Relaxed point defects in RbGaGe4Se10 (P-1)

Each is one defect in a periodic cell, named by the atoms that it adds and removes. Nearby atoms may have rearranged, and its site needn't be the most stable one. Unless it was free, the lattice is the bulk crystal's, which may come from another functional.

One interstitial Ge atom (Ga4Ge17Rb4Se40, charge +2), relaxed in r2SCAN+rVV10:
65
Lattice="9.9433 7.4817 0.1111 -10.041 7.5796 0.4725 -0.2723 0.4413 13.0238" pbc="T T T"
Ge 0.818 1.324 0.111
Ge 0.771 8.863 0.397
Ge 4.028 10.03 0.461
Ge -5.978 10.093 0.629
Se 3.762 4.749 0.941
Se -6.219 4.772 1.159
Se 1.075 6.73 1.423
Se -8.912 6.761 1.576
Se 0.645 2.992 1.776
Se -2.534 5.608 1.776
Se 0.606 10.534 2.043
Se -2.576 13.172 2.042
Se 4.03 8.513 2.235
Se -5.949 8.607 2.436
Rb -2.467 9.12 2.747
Rb 7.438 9.213 2.666
Ga 2.366 2.137 3.237
Ga 2.289 9.621 3.521
Se 2.783 4.208 4.515
Se 1.634 7.771 4.924
Se 2.802 11.53 4.906
Se -8.301 7.923 5.187
Se 6.912 5.553 5.25
Se -2.718 5.841 5.337
Se -4.437 9.122 5.793
Se 5.389 9.12 5.808
Se -0.705 2.588 5.861
Se -0.841 10.022 5.98
Ge 1.348 3.678 6.357
Ge 4.847 3.979 6.532
Ge 3.242 8.295 6.534
Ge 1.271 11.004 6.615
Ge -6.571 8.33 6.679
Ge 6.238 7.206 6.894
Ge -1.631 4.495 6.983
Ge -3.594 7.212 7.05
Ge -1.7 11.857 7.213
Se 0.475 5.501 7.596
Se 0.361 12.915 7.744
Se -5.75 6.416 7.784
Se 4.107 6.384 7.772
Se 2.352 9.648 8.256
Se -7.223 10.011 8.309
Se 7.955 7.601 8.406
Se -3.155 3.974 8.699
Se -1.993 7.74 8.665
Se -3.165 11.327 9.033
Ga -2.651 5.893 10.071
Ga -2.731 13.382 10.34
Rb 2.096 6.385 10.819
Rb -7.804 6.293 10.924
Se 5.58 6.907 11.136
Se -4.397 6.993 11.356
Se 2.207 2.339 11.526
Se -0.97 4.974 11.55
Se 2.164 9.889 11.819
Se -1.017 12.513 11.8
Se -1.395 1.269 11.875
Se -1.447 8.775 12.183
Se 5.855 10.728 12.426
Se -4.134 10.766 12.623
Ge 5.608 5.419 12.94
Ge -4.391 5.47 13.126
Ge -1.138 6.639 13.202
Ge -1.187 14.191 13.457

One interstitial Ge atom (Ga4Ge17Rb4Se40, charge +3, atomic moments summing to 0.7 μB), relaxed in r2SCAN+rVV10:
65
Lattice="9.9433 7.4817 0.1111 -10.041 7.5796 0.4725 -0.2723 0.4413 13.0238" pbc="T T T"
Ge 0.805 1.325 0.123
Ge 0.726 8.865 0.411
Ge 3.972 10.04 0.449
Ge -6.002 10.111 0.668
Se 3.783 4.774 0.959
Se -6.168 4.772 1.217
Se 1.084 6.729 1.404
Se -8.884 6.743 1.54
Se 0.59 2.958 1.815
Se -2.488 5.534 1.763
Se -2.567 13.125 2.031
Se 0.544 10.534 2.068
Se 3.96 8.503 2.212
Se -5.978 8.603 2.48
Rb 7.335 9.138 2.459
Rb -2.514 9.068 2.863
Ga 2.275 2.059 3.253
Ga 2.276 9.664 3.507
Se 2.808 3.883 4.737
Se 2.905 11.589 4.857
Se -8.359 7.57 4.996
Se 1.646 7.9 5.029
Se -2.908 5.774 5.306
Se 7.814 6.289 5.282
Se -0.987 2.624 5.503
Se 5.442 9.387 5.743
Se -0.726 10.225 6.025
Se -4.769 9.128 6.172
Ge 1.171 3.442 6.316
Ge 3.399 8.347 6.529
Ge 1.457 11.037 6.628
Ge 6.378 7.504 6.823
Ge -6.755 7.986 6.763
Ge -1.837 4.448 6.958
Ge -3.781 7.136 7.055
Ge -0.237 15.275 7.085
Ge -1.549 12.05 7.277
Se 4.394 6.358 7.411
Se 0.343 5.266 7.567
Se -5.825 6.101 7.842
Se 0.612 12.862 8.084
Se -8.188 9.202 8.305
Se 2.526 9.707 8.279
Se -2.026 7.585 8.553
Se 7.982 7.921 8.591
Se -3.287 3.895 8.726
Se -3.187 11.609 8.856
Ga -2.659 5.821 10.074
Ga -2.657 13.436 10.339
Rb 2.127 6.421 10.725
Rb -7.722 6.367 11.126
Se 5.595 6.901 11.104
Se -4.345 6.982 11.367
Se -0.932 4.959 11.522
Se 2.187 2.385 11.554
Se 2.09 9.951 11.822
Se -0.97 12.541 11.777
Se 8.507 8.761 12.045
Se -1.482 8.764 12.188
Se 5.774 10.713 12.361
Se -4.166 10.736 12.63
Ge 5.619 5.399 12.921
Ge -4.364 5.444 13.129
Ge -1.122 6.627 13.179
Ge -1.182 14.179 13.463

One interstitial Ge atom (Ga4Ge17Rb4Se40, charge +1, atomic moments summing to 0.6 μB), relaxed in r2SCAN+rVV10:
65
Lattice="9.9433 7.4817 0.1111 -10.041 7.5796 0.4725 -0.2723 0.4413 13.0238" pbc="T T T"
Ge 0.826 1.319 0.132
Ge 0.775 8.868 0.385
Ge 4.037 10.034 0.477
Ge -5.966 10.108 0.607
Se 3.765 4.77 0.899
Se -6.23 4.788 1.136
Se 1.072 6.739 1.424
Se -8.918 6.765 1.62
Se 0.646 2.995 1.786
Se -2.534 5.647 1.767
Se 0.604 10.532 2.03
Se -2.6 13.172 2.035
Se 4.031 8.539 2.263
Se -5.934 8.639 2.426
Rb -2.46 9.155 2.786
Rb 7.438 9.177 2.795
Ga 2.369 2.141 3.245
Ga 2.278 9.637 3.545
Se 2.737 4.237 4.492
Se 1.622 7.779 4.913
Se 2.731 11.584 4.868
Se -8.288 7.901 5.158
Se 6.928 5.631 5.253
Se -2.761 5.725 5.336
Se -0.719 2.53 5.838
Se -4.432 9.054 5.802
Se 5.398 9.136 5.887
Se -0.86 10.054 6.005
Ge 1.339 3.635 6.353
Ge 4.844 4.132 6.505
Ge 3.258 8.235 6.532
Ge 1.27 11.004 6.619
Ge -6.567 8.301 6.675
Ge -1.643 4.417 6.994
Ge -3.627 7.138 7.016
Ge 6.277 7.241 7.086
Ge -1.705 11.931 7.185
Se 0.459 5.455 7.591
Se 0.386 12.926 7.746
Se 3.813 6.239 7.752
Se -5.785 6.353 7.765
Se 2.341 9.626 8.239
Se -7.229 9.968 8.293
Se 8.218 7.673 8.448
Se -2.034 7.704 8.634
Se -3.162 3.904 8.725
Se -3.14 11.428 9.035
Ga -2.65 5.849 10.045
Ga -2.617 13.486 10.31
Rb 2.082 6.424 10.783
Rb -7.821 6.307 10.851
Se 5.619 6.947 11.1
Se -4.393 6.959 11.328
Se 2.204 2.323 11.528
Se -0.957 4.978 11.548
Se 2.188 9.881 11.82
Se -1.004 12.509 11.83
Se -1.383 1.264 11.901
Se -1.43 8.776 12.145
Se 5.883 10.718 12.474
Se -4.129 10.785 12.584
Ge 5.613 5.443 12.889
Ge -4.388 5.473 13.125
Ge -1.132 6.651 13.188
Ge -1.178 14.183 13.482

Se in place of one Rb atom (Ga4Ge16Rb3Se41, charge +1), loosely relaxed in r2SCAN+rVV10:
64
Lattice="9.9433 7.4817 0.1111 -10.041 7.5796 0.4725 -0.2723 0.4413 13.0238" pbc="T T T"
Ge 0.592 1.102 0.331
Ge -1.026 13.477 0.549
Ge 4.14 10.335 0.563
Ge -6.134 9.911 0.706
Se 3.654 4.535 1.021
Se 1.502 6.972 1.14
Se -5.893 5.1 1.286
Se -2.032 5.666 1.551
Se 0.917 14.002 1.817
Se 0.464 2.817 1.93
Se 0.558 10.58 2.094
Se -2.717 12.777 2.076
Se 4.054 8.782 2.297
Se -6.105 8.453 2.527
Rb -2.567 9.131 2.764
Rb 7.435 8.679 2.929
Ga 2.272 2.073 3.361
Ga 2.252 9.749 3.628
Se 2.796 4.082 4.624
Se 1.701 7.806 4.927
Se 2.673 11.673 4.981
Se 7.073 5.878 5.205
Se -2.538 5.98 5.298
Se -8.304 7.899 5.384
Se -0.725 2.563 5.902
Se -4.467 9.343 5.941
Se 5.344 9.255 5.949
Se -0.974 10.228 5.923
Ge 1.436 3.467 6.441
Ge 3.237 8.311 6.646
Ge 1.153 11.081 6.684
Ge -6.504 8.403 6.81
Ge -1.66 4.489 6.913
Ge 6.174 7.25 6.93
Ge -3.517 7.412 6.95
Ge -1.836 12.04 7.218
Se 0.522 5.506 7.671
Se 4.09 6.371 7.707
Se -5.569 6.447 7.766
Se 0.282 12.941 7.896
Se 2.177 9.66 8.28
Se -7.405 9.806 8.548
Se 7.82 7.681 8.556
Se -1.856 7.854 8.571
Se -3.133 4.025 8.677
Se -3.331 11.465 8.947
Se 0.878 4.364 9.866
Ga -2.661 6.037 9.867
Ga -2.829 13.35 10.348
Rb -7.796 6.358 10.892
Se 5.432 6.759 11.194
Se -4.23 7.11 11.327
Se -0.885 4.982 11.378
Se 1.947 2.141 11.682
Se 2.36 10.315 11.827
Se -1.043 12.461 11.759
Se -1.248 9.006 12.029
Se 8.266 8.527 12.288
Se -3.969 3.384 12.385
Se -4.361 10.54 12.563
Ge 5.452 5.207 12.908
Ge -0.716 6.907 12.977
Ge -4.124 5.625 13.124
Ge 0.674 9.577 13.316

Se in place of one Rb atom (Ga4Ge16Rb3Se41, charge -1), loosely relaxed in r2SCAN+rVV10:
64
Lattice="9.9433 7.4817 0.1111 -10.041 7.5796 0.4725 -0.2723 0.4413 13.0238" pbc="T T T"
Ge 0.668 1.068 0.165
Ge -6.165 9.907 0.527
Ge 0.887 9.057 0.604
Ge 4.085 10.307 0.609
Se 3.476 4.567 0.726
Se -5.959 5.123 1.198
Se -2.153 5.46 1.61
Se 1.232 6.91 1.57
Se 0.594 2.815 1.721
Se 0.818 14.016 1.836
Se -2.848 12.834 2.011
Se 0.699 10.637 2.322
Se -5.963 8.527 2.401
Se 4.212 8.841 2.421
Rb 7.584 8.783 2.806
Rb -2.464 9.016 2.936
Ga 2.275 1.935 3.24
Ga 2.407 9.72 3.775
Se 2.647 3.917 4.538
Se 1.765 7.779 5.03
Se -8.439 7.678 5.089
Se 7.296 5.868 5.194
Se 2.951 11.56 5.2
Se -2.982 5.677 5.344
Se -0.967 2.456 5.737
Se -4.747 9.068 5.927
Se 5.411 9.208 6.036
Se -0.774 10.195 6.022
Ge 1.197 3.351 6.306
Ge -6.814 8.145 6.733
Ge 3.344 8.176 6.728
Ge 1.327 11.031 6.825
Ge -1.709 4.408 6.906
Ge 6.312 7.194 6.921
Ge -3.81 7.164 7.035
Ge -1.674 12.028 7.253
Se 0.452 5.287 7.443
Se 4.255 6.198 7.648
Se -5.919 6.262 7.866
Se 0.436 12.914 7.991
Se -1.934 7.768 8.367
Se -7.746 9.557 8.382
Se 7.976 7.619 8.536
Se 2.337 9.548 8.465
Se -3.002 3.98 8.856
Se -3.2 11.428 8.941
Se 0.898 7.734 9.847
Ga -2.383 6.033 9.92
Ga -2.757 13.338 10.346
Rb -7.683 6.129 10.957
Se -0.194 5.782 11.094
Se 5.485 6.832 11.09
Se -4.094 7.102 11.294
Se -1.037 12.432 11.822
Se -8.034 9.56 11.983
Se 2.269 10.022 12.004
Se 8.304 8.547 12.173
Se -4.108 3.347 12.273
Se -4.404 10.637 12.395
Se -1.47 9.114 12.589
Ge 5.351 5.264 12.786
Ge -4.162 5.584 13.056
Ge -0.848 6.889 13.136
Ge -1.375 13.957 13.558

Se in place of one Ga atom (Ga3Ge16Rb4Se41, charge +1), loosely relaxed in r2SCAN+rVV10:
64
Lattice="9.9433 7.4817 0.1111 -10.041 7.5796 0.4725 -0.2723 0.4413 13.0238" pbc="T T T"
Ge 0.588 8.961 0.528
Ge 3.878 10.08 0.462
Ge -5.97 10.421 0.67
Se 3.736 4.997 1.147
Se -8.845 6.939 1.179
Se -6.315 4.792 1.26
Se 7.52 5.966 1.547
Se 0.927 6.802 1.474
Se 0.623 3.025 1.759
Se -2.679 5.672 1.829
Se 3.976 8.493 2.169
Se -5.953 8.73 2.285
Se 0.569 10.557 2.252
Rb -2.597 2.004 2.592
Rb -2.549 9.177 2.983
Ga 2.273 1.989 3.23
Ga 2.312 9.514 3.615
Se 2.591 3.858 4.711
Se -8.304 7.605 4.975
Se 1.792 7.588 4.986
Se 3.046 11.36 4.975
Se -2.658 5.57 5.387
Se -2.458 13.28 5.532
Se 5.515 9.013 5.75
Se -4.587 8.96 5.908
Se -0.936 2.214 6.035
Se -0.548 9.966 6.052
Ge 1.257 3.16 6.516
Ge 6.424 7.024 6.631
Ge -6.678 8.005 6.636
Ge 3.459 8.046 6.571
Ge 1.586 10.842 6.742
Ge -3.691 7.029 6.967
Ge -1.715 4.225 7.117
Ge -1.347 11.914 7.136
Se 4.419 6.039 7.49
Se -5.771 6.08 7.705
Se 0.461 5.026 7.757
Se 0.747 12.765 7.892
Se 2.637 9.408 8.336
Se 8.004 7.494 8.389
Se -7.554 9.319 8.423
Se -2.096 7.624 8.584
Se -3.248 3.834 8.865
Se -2.792 11.232 8.862
Ga -2.763 5.871 10.076
Se -3.031 13.313 10.247
Rb 2.125 6.5 10.705
Rb -7.809 6.569 10.859
Se -4.455 7.056 11.382
Se 5.428 7.565 11.402
Se 2.284 2.751 11.453
Se -1.001 5.153 11.579
Se -1.392 1.598 11.652
Se -1.163 12.784 11.679
Se 1.911 10.015 11.877
Se -1.717 8.935 12.402
Se 5.707 10.802 12.438
Se -4.168 11.292 12.625
Ge 0.569 2.034 12.935
Ge 5.479 5.932 13.027
Ge -4.527 5.537 13.164
Ge -1.299 6.752 13.267
Ge -1.293 14.566 13.312

Se in place of one Ge atom (Ga4Ge15Rb4Se41, charge +2), loosely relaxed in r2SCAN+rVV10:
64
Lattice="9.9433 7.4817 0.1111 -10.041 7.5796 0.4725 -0.2723 0.4413 13.0238" pbc="T T T"
Ge 3.938 10.02 0.344
Ge 0.624 8.926 0.481
Ge -6.039 10.425 0.663
Se 3.66 5.059 1.018
Se 3.599 12.226 1.171
Se -8.819 6.943 1.431
Se 7.527 5.923 1.636
Se 0.867 6.812 1.555
Se 0.747 3.108 1.712
Se -2.683 5.593 1.753
Se 4.072 8.508 2.137
Se 0.604 10.587 2.16
Rb -2.456 2.01 2.442
Se -5.807 8.871 2.37
Ga 2.37 2.148 3.248
Rb -2.349 8.89 3.203
Ga 2.454 9.719 3.446
Se 2.773 4.061 4.64
Se 3.17 11.476 4.891
Se -8.26 7.783 4.984
Se 1.74 7.832 4.968
Se -2.818 5.836 5.345
Se 5.629 8.685 5.556
Se -2.685 12.739 5.63
Se -0.876 2.554 5.738
Se 0.043 9.207 5.939
Se -4.613 9.226 6.049
Ge 1.264 3.458 6.352
Ge 3.593 8.098 6.621
Ge 1.686 10.842 6.593
Ge 6.374 6.724 6.693
Ge -6.724 8.258 6.701
Ge -1.691 4.454 6.933
Ge -3.774 7.224 7.022
Se -1.683 11.414 7.28
Se 0.458 5.367 7.525
Se 4.22 6.013 7.53
Se -5.885 6.285 7.737
Se 0.379 12.512 7.68
Se 2.891 9.599 8.272
Se 7.935 7.203 8.352
Se -7.704 9.599 8.393
Se -2.145 7.762 8.618
Se -3.133 3.902 8.71
Ga -2.699 5.886 10.008
Ga 7.061 5.833 10.09
Se -4.348 11.399 10.451
Rb 2.183 6.39 10.578
Rb -7.922 6.564 10.786
Se -4.443 7.012 11.3
Se 5.566 7.374 11.293
Se 2.32 2.621 11.439
Se -0.959 5.134 11.53
Se -1.299 1.457 11.732
Se 1.973 9.851 11.816
Se -1.077 12.65 11.877
Se -1.663 8.894 12.343
Se 5.769 10.753 12.331
Se -4.061 11.212 12.763
Ge 0.629 1.961 13.015
Ge -4.506 5.489 13.053
Ge 5.511 5.967 13.121
Ge -1.277 6.713 13.234
Ge -1.159 14.418 13.414

Se in place of one Ge atom (Ga4Ge15Rb4Se41, charge +1, atomic moments summing to 0.6 μB), loosely relaxed in r2SCAN+rVV10:
64
Lattice="9.9433 7.4817 0.1111 -10.041 7.5796 0.4725 -0.2723 0.4413 13.0238" pbc="T T T"
Ge 0.892 1.485 0.085
Ge 3.902 9.904 0.35
Ge 0.633 8.774 0.457
Ge -5.915 10.278 0.713
Se 3.812 4.921 1.068
Se 3.523 12.135 1.083
Se 0.896 6.646 1.498
Se -8.789 6.922 1.53
Se 7.575 5.8 1.638
Se -2.746 5.517 1.741
Se 0.658 3.092 1.783
Se 0.553 10.491 2.074
Se 4.005 8.436 2.19
Se -5.944 8.735 2.452
Rb 7.435 9.352 2.627
Rb -2.522 9.056 2.975
Ga 2.34 2.213 3.298
Ga 2.356 9.669 3.447
Se 2.829 4.14 4.659
Se 3.028 11.474 4.849
Se 1.531 7.902 5.041
Se -8.296 7.888 5.097
Se -2.635 6.012 5.332
Se -0.781 2.673 5.729
Se 5.426 8.866 5.65
Se -3.003 12.906 5.758
Se -4.558 9.296 6.022
Se -0.077 9.317 5.986
Ge 1.357 3.535 6.405
Ge 1.562 11.004 6.637
Ge 3.408 8.173 6.724
Ge -6.647 8.317 6.712
Ge 6.279 6.982 6.831
Ge -1.613 4.558 6.921
Ge -3.675 7.33 7.02
Se -1.955 11.636 7.469
Se 0.523 5.401 7.642
Se 0.548 12.859 7.591
Se 4.162 6.15 7.667
Se -5.766 6.324 7.667
Se 2.669 9.693 8.321
Se 7.935 7.58 8.36
Se -7.582 9.682 8.43
Se -3.148 3.973 8.603
Se -2.09 7.795 8.691
Se -3.456 11.421 9.313
Ga -2.717 5.887 9.995
Ga -2.749 13.473 10.418
Rb -7.94 6.611 10.63
Rb 2.173 6.209 10.798
Se 5.612 7.098 11.235
Se -4.499 6.921 11.293
Se 2.312 2.551 11.547
Se -1.049 5 11.522
Se -1.304 1.394 11.833
Se 1.985 9.691 11.8
Se -0.98 12.626 11.857
Se -1.639 8.752 12.304
Se 5.739 10.626 12.34
Se -4.048 10.989 12.76
Ge -4.549 5.374 13.028
Ge 5.652 5.642 13.06
Ge -1.302 6.583 13.231
Ge -1.094 14.336 13.468

Rb in place of one Se atom (Ga4Ge16Rb5Se39, charge +1), relaxed in r2SCAN+rVV10:
64
Lattice="9.9433 7.4817 0.1111 -10.041 7.5796 0.4725 -0.2723 0.4413 13.0238" pbc="T T T"
Ge 0.81 1.384 0.098
Ge 0.777 8.891 0.507
Ge -5.989 10.091 0.576
Ge 4.013 10.108 0.58
Se 3.746 4.749 0.871
Se -6.19 4.865 1.253
Se 1.086 6.742 1.489
Se 0.966 14.236 1.516
Se 0.649 2.984 1.794
Se -2.505 5.654 1.793
Se -2.57 13.158 1.845
Se 0.609 10.56 2.145
Se 4.06 8.596 2.349
Se -5.967 8.582 2.354
Rb 7.471 9.073 2.81
Rb -2.544 9.212 2.866
Ga 2.365 2.085 3.252
Ga 2.295 9.649 3.659
Se 2.909 4.047 4.53
Se 1.664 7.746 4.952
Se -8.289 7.809 5.119
Se 2.816 11.508 5.073
Se -2.757 5.937 5.31
Se 7.307 5.839 5.455
Se -0.741 2.707 5.642
Se -4.558 9.248 5.974
Se -0.828 10.025 6.023
Se 5.457 8.898 6.221
Ge 1.426 3.59 6.297
Ge 3.26 8.056 6.662
Ge -6.637 8.301 6.711
Ge 1.295 10.884 6.749
Ge -1.598 4.584 6.864
Ge -3.665 7.309 7.022
Ge 6.164 6.844 7.299
Ge -1.7 11.816 7.319
Se 0.54 5.437 7.529
Se 3.902 5.967 7.573
Se -5.751 6.368 7.765
Se 0.444 12.7 8.047
Se 2.295 9.439 8.346
Se -7.528 9.763 8.377
Rb -0.716 1.097 8.64
Se -3.04 3.96 8.646
Se -1.993 7.726 8.63
Se -3.186 11.189 9.053
Ga 6.918 5.807 9.543
Ga -2.606 5.896 10.047
Rb 2.059 6.438 10.648
Rb -7.574 5.987 10.911
Se 5.463 6.996 11.041
Se -1.062 12.983 11.332
Se -4.332 7.029 11.353
Se 2.177 2.348 11.477
Se -0.936 5.03 11.573
Se 2.172 9.914 11.936
Se -1.523 1.522 11.993
Se -1.412 8.84 12.231
Se 5.776 10.814 12.443
Se -4.186 10.79 12.485
Ge 5.554 5.439 12.8
Ge -4.382 5.55 13.163
Ge -1.11 6.695 13.227
Ge -1.262 14.33 13.245

Rb in place of one Se atom (Ga4Ge16Rb5Se39, charge +3), loosely relaxed in r2SCAN+rVV10:
64
Lattice="9.9433 7.4817 0.1111 -10.041 7.5796 0.4725 -0.2723 0.4413 13.0238" pbc="T T T"
Ge 0.694 8.935 0.417
Ge 3.979 10.078 0.553
Ge -5.939 10.214 0.582
Se 3.718 4.849 0.956
Se -6.087 4.823 1.273
Se -8.792 6.781 1.376
Se 1.087 6.801 1.408
Se 7.522 5.885 1.631
Se 0.752 2.993 1.707
Se -2.424 5.537 1.744
Se 0.495 10.596 2.086
Se -5.855 8.65 2.301
Se 3.948 8.588 2.352
Rb -2.521 1.955 2.544
Rb -2.417 8.874 2.983
Ga 2.424 2.07 3.203
Ga 2.122 9.635 3.588
Se 2.921 4.042 4.49
Se 1.341 7.726 4.855
Se -8.187 7.749 5.032
Se 2.671 11.466 5.115
Se -2.7 5.936 5.29
Se -0.713 2.707 5.552
Se 7.808 6.404 5.764
Se 4.962 9.167 5.849
Se -4.507 9.227 5.964
Se -1.057 10.264 6.024
Ge 1.447 3.539 6.249
Ge 5.733 7.09 6.402
Ge 2.868 8.05 6.578
Ge -6.585 8.258 6.676
Ge -1.549 4.558 6.818
Ge 1.137 10.866 6.782
Ge -3.62 7.286 7.026
Se 3.968 6.032 7.426
Se 0.597 5.356 7.548
Ge -1.74 11.938 7.526
Se -5.71 6.348 7.773
Se -7.544 9.693 8.327
Se 0.415 12.563 8.329
Se 2.047 9.326 8.363
Rb -0.778 0.914 8.485
Se -2.97 3.882 8.584
Se -1.944 7.702 8.617
Se -3.545 11.339 8.889
Ga -2.536 5.82 9.988
Rb 2.124 6.486 10.765
Ga -3.132 12.524 10.894
Rb -7.565 6.245 11.061
Se 5.653 6.898 11.065
Se -4.271 6.895 11.317
Se 2.332 2.448 11.406
Se -0.851 4.972 11.496
Se -0.916 12.608 11.763
Se -1.355 1.409 11.855
Se 2.12 9.993 11.889
Se -1.489 8.77 12.172
Se 5.781 10.644 12.448
Se -3.919 10.999 12.84
Ge 0.665 1.837 13.036
Ge -4.307 5.416 13.122
Ge 5.593 5.692 13.117
Ge -1.079 6.631 13.153
Ge -1.169 14.318 13.41

Rb in place of one Se atom (Ga4Ge16Rb5Se39, charge -1), loosely relaxed in r2SCAN+rVV10:
64
Lattice="9.9433 7.4817 0.1111 -10.041 7.5796 0.4725 -0.2723 0.4413 13.0238" pbc="T T T"
Ge 0.984 1.423 0.105
Ge 0.3 9.124 0.409
Ge 3.919 10.02 0.453
Ge -5.799 10.121 0.803
Se 3.774 4.785 1.038
Se -6.264 4.803 1.081
Se 0.851 6.945 1.394
Se 7.463 5.942 1.583
Se -8.906 6.832 1.555
Se -2.531 5.521 1.725
Se 0.84 3.049 1.788
Se 0.631 10.719 2.23
Se 4.074 8.638 2.324
Rb -2.466 2.017 2.53
Se -5.793 8.596 2.549
Rb -2.196 8.777 3.128
Ga 2.406 2.013 3.318
Ga 2.263 9.672 3.578
Se 2.886 3.88 4.755
Se 1.63 7.793 4.968
Se 7.306 6.034 5.114
Se -8.314 7.685 5.076
Se 2.836 11.538 5.051
Se -2.857 5.553 5.269
Se -0.787 2.393 5.669
Se 5.321 9.286 5.836
Se -4.606 8.997 6.087
Se -0.88 10.211 6.12
Ge 1.32 3.291 6.404
Ge 3.257 8.28 6.583
Ge 1.298 11.052 6.745
Ge 6.279 7.353 6.825
Ge -6.728 8.071 6.77
Ge -1.685 4.242 6.902
Ge -3.776 6.951 6.952
Ge -1.689 12.188 7.166
Se 0.438 5.173 7.548
Se 4.22 6.344 7.568
Se -5.851 6.099 7.788
Se 0.446 12.946 7.957
Se 2.32 9.605 8.339
Se -1.97 7.292 8.412
Se 7.953 7.777 8.438
Se -7.685 9.421 8.471
Se -3.187 3.714 8.647
Se -3.349 11.735 8.807
Ga 7.282 5.98 9.828
Ga -2.579 5.567 10.045
Rb -1.691 9.58 10.648
Rb -7.75 6.187 10.924
Rb 2.106 6.42 10.886
Se -4.357 6.785 11.209
Se 5.507 6.944 11.157
Se -0.869 4.935 11.565
Se -1.218 1.521 11.797
Se -1.048 12.743 11.801
Se 2.038 9.922 11.877
Se -7.544 9.909 12.078
Se 5.79 10.635 12.455
Ge 5.62 5.571 13.044
Ge -1.358 6.972 12.97
Se -3.873 10.874 12.97
Ge -4.383 5.407 13.128
Ge -1.204 14.442 13.428

Rb in place of one Se atom (Ga4Ge16Rb5Se39, charge +2, atomic moments summing to 0.6 μB), relaxed in r2SCAN+rVV10:
64
Lattice="9.9433 7.4817 0.1111 -10.041 7.5796 0.4725 -0.2723 0.4413 13.0238" pbc="T T T"
Ge 0.712 8.922 0.428
Ge 4.003 10.026 0.588
Ge -5.88 10.289 0.602
Se 3.771 4.941 0.926
Se -6.098 4.799 1.222
Se -8.754 6.829 1.359
Se 1.05 6.798 1.46
Se 7.585 5.958 1.602
Se 0.738 3.016 1.683
Se -2.425 5.526 1.731
Se 0.511 10.603 2.063
Se -5.83 8.739 2.333
Se 3.954 8.599 2.427
Rb 7.397 9.39 2.784
Rb -2.382 8.875 3.037
Ga 2.415 2.138 3.208
Ga 2.118 9.678 3.632
Se 2.929 4.081 4.522
Se 1.36 7.787 4.909
Se -8.206 7.805 5.013
Se 2.604 11.558 5.066
Se -2.8 5.907 5.283
Se -0.722 2.711 5.529
Se 7.371 6.072 5.484
Se 5.102 8.994 5.952
Se -4.525 9.24 6
Se -1.031 10.15 6.073
Ge 1.42 3.582 6.255
Ge 2.97 8.083 6.594
Ge -6.624 8.288 6.68
Ge -1.607 4.537 6.793
Ge 1.135 10.898 6.764
Ge -3.665 7.273 7.036
Ge 5.875 7.036 7.082
Ge -1.797 11.967 7.377
Se 0.51 5.397 7.51
Se 3.751 6.011 7.498
Se -5.769 6.359 7.766
Se 0.347 12.639 8.222
Se 2.103 9.421 8.349
Se -7.604 9.704 8.333
Rb 9.061 8.275 8.43
Se -3.005 3.841 8.575
Se -1.967 7.672 8.611
Se -3.523 11.335 8.891
Ga -2.52 5.766 9.966
Rb 2.161 6.512 10.677
Ga -3.089 12.543 10.845
Rb -7.578 6.212 10.974
Se 5.71 6.923 11.027
Se -4.259 6.812 11.304
Se 2.414 2.496 11.417
Se -0.813 4.981 11.488
Se -1.255 1.414 11.749
Se -0.889 12.61 11.751
Se 2.165 9.932 11.906
Se -1.454 8.766 12.148
Se 5.835 10.561 12.521
Se -3.858 11.041 12.876
Ge 0.714 1.876 13
Ge -4.293 5.352 13.12
Ge 5.657 5.744 13.092
Ge -1.074 6.633 13.148
Ge -1.115 14.343 13.364

Ga in place of one Se atom (Ga5Ge16Rb4Se39, charge +1), loosely relaxed in r2SCAN+rVV10:
64
Lattice="9.9433 7.4817 0.1111 -10.041 7.5796 0.4725 -0.2723 0.4413 13.0238" pbc="T T T"
Ge 0.863 1.389 0.209
Ge -0.906 13.831 0.594
Ge -5.932 10.171 0.76
Se 3.528 12.257 1.004
Se 3.75 4.818 1.077
Se 0.927 6.675 1.381
Se -2.709 5.496 1.659
Se 7.467 5.721 1.749
Se -8.909 6.849 1.735
Se 0.67 3.044 1.873
Se 0.453 10.45 1.973
Se 3.924 8.59 2.152
Se -5.952 8.625 2.505
Rb 7.349 9.346 2.477
Rb -2.506 8.909 2.912
Ga 2.38 2.168 3.331
Ga 2.13 9.569 3.483
Se 3.017 4.017 4.716
Se 2.409 11.604 4.759
Se 1.618 7.674 4.866
Se -8.17 7.779 5.156
Se -2.594 5.931 5.291
Se 5.552 8.601 5.514
Se -0.642 2.738 5.613
Ga 9.209 7.287 5.637
Se -1.258 10.278 6
Se -4.525 9.255 6.067
Ge 1.487 3.531 6.437
Ge 3.35 8.098 6.418
Ge 1.011 10.963 6.527
Ge 6.389 6.724 6.8
Ge -6.562 8.268 6.842
Ge -1.532 4.549 6.914
Ge -3.585 7.268 6.994
Ge -2.127 12.072 7.385
Se 0.604 5.39 7.626
Se 4.155 6.186 7.643
Se -5.669 6.246 7.675
Se 0.184 12.868 7.837
Se 2.347 9.616 8.025
Se 7.857 7.654 8.449
Se -7.599 9.606 8.503
Se -3.059 3.893 8.567
Se -1.946 7.697 8.622
Se -3.266 11.38 9.321
Ga -2.636 5.823 9.956
Ga -2.723 13.435 10.477
Rb -7.899 6.486 10.709
Rb 2.187 6.234 10.78
Se -4.428 6.919 11.193
Se 5.603 7.008 11.29
Se -0.998 4.915 11.494
Se 2.269 2.399 11.633
Se 1.966 9.774 11.694
Se -1.38 1.348 12.012
Se -0.994 12.613 11.962
Se -1.637 8.687 12.139
Se 5.667 10.653 12.248
Se -4.058 10.886 12.831
Ge -4.533 5.4 12.95
Ge 5.612 5.543 13.113
Ge -1.263 6.558 13.143
Ge 0.325 9.232 13.344
Ge 3.564 10.439 13.321
